Relaxed point defects in BiInO4 (Cmmm)

Each is one defect in a periodic cell, named by the atoms that it adds and removes. Nearby atoms may have rearranged, and its site needn't be the most stable one. Unless it was free, the lattice is the bulk crystal's, which may come from another functional.

One interstitial Be atom (BeBi12In12O48), relaxed in r2SCAN with the lattice free:
73
Lattice="-6.8448 -7.0666 0 -6.8354 7.0577 0 0 0 -10.0989" pbc="T T T"
O -8.231 -3.513 -10.052
Bi -3.476 -3.522 -10.097
Bi -13.646 -0.035 -10.068
O -11.577 -0.014 -10.086
Bi -6.79 -0.005 -10.097
O -2.035 -0.015 -10.052
O -5.524 3.544 -10.086
Bi -3.456 3.566 -10.068
O -6.831 -5.703 -8.422
In -6.856 -3.529 -8.388
O -10.264 -2.187 -8.387
O -3.453 -2.175 -8.422
O -6.813 -1.352 -8.422
In -10.219 -0.01 -8.421
In -3.41 0.002 -8.388
O -6.833 1.356 -8.438
O -10.268 2.175 -8.438
O -3.435 2.176 -8.422
In -6.883 3.541 -8.421
O -6.837 5.718 -8.387
Bi -3.432 -3.534 -6.759
O -11.605 0.001 -6.755
Bi -6.834 0.007 -6.759
O -5.496 3.53 -6.755
Bi -6.838 -7.014 -6.725
O -8.2 -3.556 -6.708
O -5.512 -3.506 -6.702
O -8.91 0.026 -6.73
O -4.754 -0.021 -6.702
O -2.066 0.029 -6.708
O -8.191 3.505 -6.73
Bi -3.428 3.487 -6.725
O -10.264 -2.211 -5.054
O -3.369 -2.224 -5.05
O -6.897 -1.303 -5.05
In -10.3 -0.051 -5.076
O -6.787 1.4 -5.081
O -10.315 2.131 -5.081
In -6.802 3.582 -5.076
O -6.837 5.741 -5.054
O -6.799 -5.671 -5.004
In -6.854 -3.482 -5.031
In -3.412 -0.045 -5.031
O -3.467 2.144 -5.004
Bi -10.274 -3.525 -3.369
O -8.189 -3.538 -3.363
Bi -13.673 -0.011 -3.369
O -11.607 -0.002 -3.364
O -8.974 0.022 -3.368
O -2.077 0.011 -3.363
Bi -6.934 0.121 -3.43
Bi -10.168 3.41 -3.43
O -8.128 3.508 -3.368
O -5.495 3.533 -3.364
O -5.456 -3.186 -3.276
O -4.81 -0.341 -3.276
Be -5.133 -1.764 -2.487
O -3.679 -2.107 -1.767
O -6.587 -1.42 -1.767
O -6.844 -5.743 -1.676
O -10.256 -2.188 -1.683
In -10.287 -0.016 -1.675
O -6.821 1.344 -1.696
O -10.28 2.187 -1.696
O -3.422 2.216 -1.676
In -6.815 3.546 -1.675
O -6.845 5.719 -1.683
In -6.985 -3.631 -1.632
In -3.281 0.104 -1.632
O -5.551 -3.538 -0.012
O -8.871 -0.062 -0.046
O -4.715 0.011 -0.012
O -8.231 3.593 -0.046
